Relaxed structures: Fm-3m YSb(100) on I4/mcm KN3(001)

2 cells of YSb(100) on 1 of KN3(001), with [010] along [010]; the film is strained by −2.2% and −2.2% in the plane and +0.6% along its normal. The learned potential PET-MAD placed the film on the substrate, for up to three pairs of terminations. DFT then relaxed up to 6 Å on each side of the interface, with the rest of the substrate held and the rest of the film rigid, and the same atoms of each slab alone.

The interface (12 K, 36 N, 8 Sb and 8 Y atoms), relaxed in r2SCAN+rVV10:
64
Lattice="6.0584 0 0 0 6.0584 0 0 0 46.08" pbc="T T F"
N 0.84 2.202 7.039
N 0.008 3.033 7.031
N 5.23 3.86 7.025
K 6.056 0.003 8.452
K 3.036 3.035 8.455
N 5.229 2.196 10.166
N 6.057 3.029 10.163
N 0.827 3.861 10.162
N 3.862 5.228 10.245
N 3.033 0.002 10.256
N 2.201 0.833 10.252
K 0 0.005 11.968
K 3.028 3.033 11.97
N 3.029 0 13.712
N 3.865 0.836 13.712
N 0.836 2.193 13.712
N 0 3.029 13.712
N 5.223 3.865 13.712
N 2.193 5.223 13.712
K 0 0 15.438
K 3.029 3.029 15.438
N 3.029 0 17.165
N 2.193 0.836 17.165
N 5.223 2.193 17.165
N 0 3.029 17.165
N 0.836 3.865 17.165
N 3.865 5.223 17.165
K 0 0 18.892
K 3.029 3.029 18.892
N 3.029 0 20.619
N 3.865 0.836 20.619
N 0.836 2.193 20.619
N 0 3.029 20.619
N 5.223 3.865 20.619
N 2.193 5.223 20.619
K 0.002 -0.001 22.347
K 3.031 3.029 22.347
N 2.202 0.831 24.085
N 5.23 2.196 24.08
N 0.004 3.028 24.078
N 0.836 3.86 24.081
N 3.866 5.226 24.086
N 3.034 6.057 24.081
K 3.034 3.03 25.835
K 0.009 6.056 25.835
N 3.042 0.004 27.117
N 3.87 0.832 27.174
N 2.214 5.235 27.173
Sb 1.461 1.588 29.516
Sb 4.627 4.48 29.515
Y 4.514 1.475 29.64
Y 1.574 4.593 29.641
Y 1.52 1.529 32.648
Y 4.569 4.539 32.647
Sb 4.546 1.507 32.719
Sb 1.543 4.561 32.719
Sb 1.53 1.521 35.75
Sb 4.559 4.55 35.75
Y 4.559 1.518 35.837
Y 1.53 4.547 35.837
Y 1.528 1.519 38.749
Y 4.557 4.548 38.749
Sb 4.559 1.52 39.032
Sb 1.529 4.55 39.032

The strained slab of Fm-3m YSb(100) alone (8 Sb and 8 Y atoms), relaxed in r2SCAN+rVV10:
16
Lattice="6.0584 0 0 0 6.0584 0 0 0 23.04" pbc="T T F"
Sb 1.531 1.516 6.736
Sb 4.56 4.546 6.736
Y 4.561 1.517 6.988
Y 1.531 4.546 6.988
Y 1.531 1.516 9.916
Y 4.561 4.545 9.916
Sb 4.561 1.516 10.009
Sb 1.532 4.545 10.009
Sb 1.531 1.516 13.025
Sb 4.56 4.545 13.025
Y 4.56 1.513 13.112
Y 1.531 4.542 13.112
Y 1.529 1.514 16.024
Y 4.558 4.543 16.024
Sb 4.559 1.516 16.308
Sb 1.53 4.545 16.308
